Relaxed structures: F-43m ZnS(100) on R-3 BaSnF6(10-10)

4 cells of ZnS(100) on 1 of BaSnF6(10-10), with [011] along [0001]; the film is strained by −3.6% and −3.6% in the plane and +4.3% along its normal. The learned potential PET-MAD placed the film on the substrate, for up to three pairs of terminations. DFT then relaxed up to 6 Å on each side of the interface, with the rest of the substrate held and the rest of the film rigid, and the same atoms of each slab alone.

The interface (9 Ba, 54 F, 28 S, 9 Sn and 28 Zn atoms), relaxed in r2SCAN+rVV10:
128
Lattice="7.3183 0 0 0 7.32 0 0 0 53.76" pbc="T T F"
F 4.751 7.032 7.297
F 0.139 1.068 7.653
F 0.073 5.905 8.373
Sn 6.116 0.057 8.674
Ba 2.408 7.28 8.883
F 4.872 1.552 9.153
F 7.182 3.288 9.479
F 2.455 4.726 9.703
F 4.919 6.193 9.78
F 7.251 0.455 10.276
F 2.405 2.183 10.354
Sn 1.196 3.681 10.839
Ba 4.909 3.658 10.919
F 0.045 5.209 11.328
F 2.436 6.918 11.547
F 4.852 1.095 11.928
F 0.043 2.609 12.049
F 2.478 4.051 12.305
F 4.881 5.833 12.632
Ba 7.302 0.028 12.997
Sn 3.655 0.002 13.055
F 2.428 1.502 13.432
F 4.867 3.245 13.662
F 0.012 4.747 14.05
F 2.428 6.233 14.151
F 4.891 0.415 14.539
F 0.012 2.158 14.769
Ba 2.439 3.66 15.157
Sn 6.099 3.66 15.157
F 4.867 5.162 15.545
F 7.307 6.905 15.776
F 2.451 1.087 16.163
F 4.867 2.573 16.264
F 0.012 4.075 16.652
F 2.451 5.818 16.882
Sn 1.22 0 17.27
Ba 4.879 0 17.27
F 7.307 1.502 17.658
F 2.428 3.245 17.889
F 4.891 4.747 18.276
F 7.307 6.233 18.377
F 2.451 0.415 18.765
F 4.891 2.158 18.995
Ba 0 3.66 19.383
Sn 3.659 3.66 19.383
F 2.428 5.162 19.771
F 4.867 6.905 20.002
F 0.012 1.087 20.39
F 2.428 2.573 20.49
F 4.891 4.075 20.878
F 7.316 5.819 21.122
Sn 6.097 0.006 21.49
Ba 2.437 7.303 21.515
F 4.873 1.502 21.878
F 7.291 3.287 22.235
F 2.402 4.713 22.484
F 4.887 6.235 22.602
F 7.31 0.402 23.001
F 2.408 2.121 23.212
Ba 4.87 3.67 23.591
Sn 1.255 3.649 23.703
F 0.056 5.148 24.205
F 2.494 6.849 24.2
F 4.879 1.131 24.66
F 0.013 2.588 24.839
F 2.596 4.048 25.058
F 4.891 5.774 25.336
Ba 0.066 0.07 25.738
Sn 3.673 7.278 25.733
F 2.43 1.42 26.065
F 2.329 6.249 26.796
F 5.07 0.333 27.106
Zn 2.043 5.304 28.742
Zn 5.37 1.531 28.916
S 0.18 1.595 29.105
S 7.243 5.277 29.081
S 4.092 5.245 29.318
S 3.298 1.628 29.353
Zn 0.055 3.452 30.565
Zn 0.059 7.079 30.592
Zn 3.697 3.452 30.742
Zn 3.695 7.081 30.712
S 5.583 3.416 32.06
S 1.827 3.46 32.073
S 1.842 7.078 32.073
S 5.569 7.105 32.06
Zn 1.871 1.61 33.456
Zn 5.547 1.601 33.473
Zn 1.868 5.268 33.484
Zn 5.544 5.26 33.455
S 0.049 1.605 34.869
S 3.708 1.605 34.869
S 0.049 5.265 34.869
S 3.708 5.265 34.869
Zn 0.049 3.435 36.27
Zn 3.708 3.435 36.27
Zn 0.049 7.095 36.27
Zn 3.708 7.095 36.27
S 1.878 3.435 37.671
S 5.537 3.435 37.671
S 1.878 7.095 37.671
S 5.537 7.095 37.671
Zn 1.878 1.605 39.071
Zn 5.537 1.605 39.071
Zn 1.878 5.265 39.071
Zn 5.537 5.265 39.071
S 0.049 1.605 40.472
S 3.708 1.605 40.472
S 0.049 5.265 40.472
S 3.708 5.265 40.472
Zn 0.048 3.436 41.873
Zn 3.708 3.435 41.852
Zn 0.049 7.095 41.852
Zn 3.707 7.096 41.873
S 1.894 3.434 43.267
S 5.521 3.433 43.268
S 1.862 7.093 43.268
S 5.554 7.094 43.267
Zn 1.879 1.604 44.672
Zn 5.539 1.603 44.672
Zn 1.88 5.263 44.672
Zn 5.538 5.264 44.672
S 3.708 1.341 46.118
S 0.049 1.861 46.122
S 0.049 5.001 46.118
S 3.708 5.521 46.122
Zn 3.708 3.431 46.365
Zn 0.049 7.091 46.365

The strained slab of F-43m ZnS(100) alone (28 S and 28 Zn atoms), relaxed in r2SCAN+rVV10:
56
Lattice="7.3183 0 0 0 7.32 0 0 0 30.72" pbc="T T F"
Zn 5.552 1.611 6.636
Zn 1.893 5.27 6.637
S 0.329 1.61 6.901
S 3.456 1.61 6.901
S 3.989 5.27 6.901
S 7.115 5.271 6.902
Zn 0.064 3.441 8.346
Zn 3.723 3.44 8.346
Zn 0.064 7.101 8.346
Zn 3.724 7.1 8.346
S 5.553 3.426 9.761
S 1.894 3.454 9.761
S 1.894 7.086 9.761
S 5.553 7.114 9.761
Zn 1.895 1.61 11.15
Zn 5.554 1.61 11.169
Zn 1.895 5.27 11.169
Zn 5.554 5.27 11.15
S 0.066 1.61 12.559
S 3.725 1.61 12.559
S 0.066 5.27 12.559
S 3.725 5.27 12.559
Zn 0.066 3.44 13.96
Zn 3.725 3.44 13.96
Zn 0.066 7.1 13.96
Zn 3.725 7.1 13.96
S 1.895 3.44 15.361
S 5.554 3.44 15.361
S 1.895 7.1 15.361
S 5.554 7.1 15.361
Zn 1.895 1.61 16.762
Zn 5.554 1.61 16.762
Zn 1.895 5.27 16.762
Zn 5.554 5.27 16.762
S 0.066 1.61 18.162
S 3.725 1.61 18.162
S 0.066 5.27 18.162
S 3.725 5.27 18.162
Zn 3.725 3.44 19.542
Zn 0.066 7.1 19.542
Zn 0.065 3.441 19.563
Zn 3.724 7.101 19.563
S 1.911 3.439 20.958
S 5.538 3.438 20.958
S 1.879 7.098 20.958
S 5.571 7.099 20.958
Zn 1.896 1.609 22.363
Zn 5.556 1.609 22.362
Zn 1.897 5.269 22.362
Zn 5.555 5.269 22.363
S 3.725 1.347 23.808
S 0.066 1.866 23.812
S 0.066 5.007 23.808
S 3.725 5.526 23.812
Zn 3.725 3.436 24.055
Zn 0.066 7.096 24.055

The interface (9 Ba, 54 F, 28 S, 9 Sn and 28 Zn atoms), relaxed in r2SCAN+rVV10:
128
Lattice="7.3183 0 0 0 7.32 0 0 0 53.76" pbc="T T F"
F 4.751 7.032 6.608
F 0.139 1.068 6.963
F 0.073 5.905 7.683
Sn 6.116 0.057 7.984
Ba 2.408 7.28 8.194
F 4.872 1.552 8.463
F 7.182 3.288 8.789
F 2.455 4.726 9.013
F 4.919 6.193 9.091
F 7.251 0.455 9.586
F 2.405 2.183 9.665
Sn 1.196 3.681 10.15
Ba 4.909 3.658 10.229
F 0.045 5.209 10.638
F 2.436 6.918 10.857
F 4.852 1.095 11.238
F 0.043 2.609 11.359
F 2.478 4.051 11.615
F 4.881 5.833 11.942
Ba 7.302 0.028 12.307
Sn 3.655 0.002 12.366
F 2.428 1.502 12.742
F 4.867 3.245 12.973
F 0.012 4.747 13.361
F 2.428 6.233 13.461
F 4.891 0.415 13.849
F 0.012 2.158 14.08
Ba 2.439 3.66 14.467
Sn 6.099 3.66 14.467
F 4.867 5.162 14.855
F 7.307 6.905 15.086
F 2.451 1.087 15.474
F 4.867 2.573 15.574
F 0.012 4.075 15.962
F 2.451 5.818 16.193
Sn 1.22 0 16.581
Ba 4.879 0 16.581
F 7.307 1.502 16.968
F 2.428 3.245 17.199
F 4.891 4.747 17.587
F 7.307 6.233 17.687
F 2.451 0.415 18.075
F 4.891 2.158 18.306
Ba 0 3.66 18.694
Sn 3.659 3.66 18.694
F 2.428 5.162 19.081
F 4.867 6.905 19.312
F 0.012 1.087 19.7
F 2.428 2.573 19.8
F 4.891 4.075 20.188
F 0.022 5.808 20.4
Ba 2.479 7.294 20.843
Sn 6.121 7.301 20.778
F 4.914 1.452 21.321
F 7.29 3.247 21.442
F 2.392 4.73 21.778
F 4.981 6.211 21.968
F 0.092 0.409 22.22
F 2.43 2.124 22.515
Sn 1.212 3.623 22.925
Ba 4.816 3.673 23.052
F 7.267 5.093 23.379
F 2.653 6.855 23.608
F 7.243 2.573 24.01
F 2.473 4.091 24.327
F 4.85 1.232 24.568
Ba 0.009 0.012 24.783
F 4.922 5.967 24.984
F 2.248 1.468 25.359
Sn 3.504 7.299 25.363
F 2.026 6.281 26.18
S 3.885 3.839 27.163
F 4.121 0.286 27.263
S 7.276 1.497 27.438
Zn 5.615 0.663 28.653
Zn 2.374 4.157 28.702
Zn 1.468 0.678 28.801
Zn 5.232 4.096 28.85
S 1.88 6.071 29.958
S 5.57 6.073 30.002
S 1.907 2.46 30.214
S 5.491 2.35 30.284
Zn 3.72 6.118 31.423
Zn 0.066 6.058 31.456
Zn 0.054 2.427 31.57
Zn 3.682 2.429 31.654
S 3.703 0.547 32.937
S 0.059 0.552 32.914
S 0.05 4.276 32.925
S 3.704 4.327 32.926
Zn 1.879 0.593 34.325
Zn 5.538 0.593 34.325
Zn 1.879 4.253 34.325
Zn 5.538 4.253 34.325
S 1.879 2.423 35.726
S 5.538 2.423 35.726
S 1.879 6.083 35.726
S 5.538 6.083 35.726
Zn 0.049 2.423 37.127
Zn 3.708 2.423 37.127
Zn 0.049 6.083 37.127
Zn 3.708 6.083 37.127
S 0.049 0.593 38.527
S 3.708 0.593 38.527
S 0.049 4.253 38.527
S 3.708 4.253 38.527
Zn 1.879 0.593 39.928
Zn 5.538 0.593 39.928
Zn 1.879 4.253 39.928
Zn 5.538 4.253 39.928
S 1.876 2.424 41.314
S 5.536 2.423 41.338
S 1.877 6.083 41.338
S 5.535 6.084 41.314
Zn 0.069 2.425 42.726
Zn 3.684 2.426 42.725
Zn 0.025 6.086 42.725
Zn 3.728 6.085 42.726
S 0.047 0.595 44.135
S 3.704 0.595 44.133
S 0.045 4.255 44.133
S 3.706 4.255 44.135
Zn 1.878 0.179 45.474
Zn 5.535 1.005 45.475
Zn 5.537 3.839 45.474
Zn 1.876 4.665 45.475
S 5.534 2.421 47.108
S 1.875 6.081 47.108

The strained slab of F-43m ZnS(100) alone (28 S and 28 Zn atoms), relaxed in r2SCAN+rVV10:
56
Lattice="7.3183 0 0 0 7.32 0 0 0 33.6" pbc="T T F"
S 0.052 0.565 6.796
S 3.711 4.225 6.796
Zn 1.457 0.564 8.445
Zn 5.963 0.563 8.444
Zn 2.304 4.223 8.444
Zn 5.117 4.224 8.445
S 1.882 2.394 9.791
S 5.541 2.393 9.791
S 1.882 6.053 9.791
S 5.541 6.054 9.791
Zn 0.052 2.415 11.201
Zn 3.711 2.372 11.201
Zn 0.052 6.032 11.201
Zn 3.711 6.075 11.201
S 0.053 0.564 12.591
S 3.712 0.564 12.61
S 0.053 4.224 12.61
S 3.712 4.223 12.591
Zn 1.882 0.563 13.999
Zn 5.542 0.563 13.999
Zn 1.882 4.223 13.999
Zn 5.542 4.223 13.999
S 1.882 2.393 15.4
S 5.542 2.393 15.4
S 1.882 6.053 15.4
S 5.542 6.053 15.4
Zn 0.053 2.393 16.801
Zn 3.712 2.393 16.801
Zn 0.053 6.053 16.801
Zn 3.712 6.053 16.801
S 0.053 0.563 18.202
S 3.712 0.563 18.202
S 0.053 4.223 18.202
S 3.712 4.223 18.202
Zn 1.882 0.563 19.602
Zn 5.542 0.563 19.602
Zn 1.882 4.223 19.602
Zn 5.542 4.223 19.602
S 1.88 2.394 20.988
S 5.539 2.393 21.012
S 1.88 6.053 21.012
S 5.539 6.054 20.988
Zn 0.072 2.395 22.401
Zn 3.688 2.396 22.399
Zn 0.029 6.056 22.399
Zn 3.731 6.055 22.401
S 0.051 0.565 23.81
S 3.707 0.565 23.807
S 0.048 4.225 23.807
S 3.71 4.225 23.81
Zn 1.881 0.149 25.148
Zn 5.538 0.975 25.149
Zn 5.541 3.809 25.148
Zn 1.879 4.635 25.149
S 5.537 2.392 26.782
S 1.878 6.052 26.782
